Relaxed surfaces of ZnBe2Se3 (Imm2)

Miller indices refer to the conventional cell with roughly a = 3.8 Å, b = 11.3 Å, c = 5.3 Å. A slab's termination, or an adsorbate's site, needn't be the most stable one. Unless it was free, the lattice is the bulk crystal's, which may come from another functional.

A (100) slab (12 Be, 18 Se and 6 Zn atoms), relaxed in r2SCAN:
36
Lattice="5.3521 0 0 0 11.2846 0 0 0 23.3282" pbc="T T F"
Se 4.237 5.642 6.749
Se 3.945 2.051 6.898
Se 3.945 9.233 6.898
Zn 5.05 0 7.358
Be 5.093 3.789 7.447
Be 5.093 7.496 7.447
Zn 2.793 5.642 8.713
Se 1.612 0 8.789
Be 2.771 1.921 8.787
Be 2.771 9.364 8.787
Se 1.355 3.666 8.897
Se 1.355 7.618 8.897
Zn 0.091 0 10.722
Se 4.015 1.996 10.703
Se 4.259 5.642 10.705
Se 4.015 9.289 10.703
Be 0.084 3.743 10.77
Be 0.084 7.542 10.77
Se 1.583 0 12.623
Be 2.76 1.899 12.558
Se 1.339 3.646 12.625
Zn 2.767 5.642 12.606
Se 1.339 7.638 12.625
Be 2.76 9.385 12.558
Se 4.031 1.976 14.431
Se 4.031 9.309 14.431
Be 0.095 3.722 14.541
Se 4.288 5.642 14.539
Be 0.095 7.563 14.541
Zn 0.117 0 14.615
Be 2.417 1.854 15.882
Be 2.417 9.431 15.882
Zn 2.374 5.642 15.97
Se 1.269 3.591 16.43
Se 1.269 7.694 16.43
Se 1.561 0 16.579

A (010) slab (6 Be, 9 Se and 3 Zn atoms), relaxed in r2SCAN with the first 6 atoms held:
18
Lattice="3.7553 0 0 0 5.3521 0 0 0 28.9554" pbc="T T F"
Be 1.878 2.695 12.612
Se 0 3.954 12.699
Se 1.878 1.278 14.345
Be 0 0.019 14.432
Zn 1.878 2.685 16.343
Se 0 4.216 16.343
Se 1.878 1.351 6.96
Be 0 0.357 7.446
Be 1.878 2.697 8.731
Se 0 3.957 8.707
Zn 0 0.022 10.723
Se 1.878 1.557 10.69
Be 0 0.019 18.241
Se 1.878 1.291 18.356
Se 0 3.949 19.981
Be 1.878 2.682 20.164
Zn 0 0.405 21.536
Se 1.878 1.675 22.145

A (132) slab (12 Be, 18 Se and 6 Zn atoms), relaxed in r2SCAN with the first 12 atoms held:
36
Lattice="6.5209 0 0 0.0338 9.2224 0 0 0 23.6126" pbc="T T F"
Se 1.007 3.842 10.741
Be 1.058 6.102 10.841
Zn 3.273 9.181 10.849
Se 5.546 0.767 10.859
Be 5.447 3.027 10.872
Se 3.186 6.764 10.986
Se 6.446 6.904 12.627
Zn 2.158 3.021 12.735
Se 4.465 3.83 12.745
Be 6.497 9.164 12.727
Be 4.366 6.089 12.757
Se 2.07 0.604 12.871
Se 3.207 6.953 6.9
Se 5.443 0.481 7.025
Se 1.282 3.898 6.994
Zn 5.766 2.78 7.485
Be 3.505 8.989 7.54
Be 1.406 5.985 7.555
Se 2.079 0.809 8.849
Be 2.128 3.083 8.894
Zn 4.316 6.122 8.903
Be 6.539 9.191 8.921
Se 0.104 6.939 9.003
Se 4.263 3.703 9.089
Se 5.322 0.754 14.489
Se 3.349 6.891 14.627
Be 5.379 3.004 14.651
Zn 1.01 6.131 14.741
Be 3.278 9.162 14.694
Se 0.987 3.698 14.763
Be 2.468 2.769 16.032
Be 4.599 5.853 16.063
Zn 0.261 8.981 16.139
Se 4.341 3.739 16.485
Se 2.365 0.691 16.603
Se 6.407 6.742 16.824
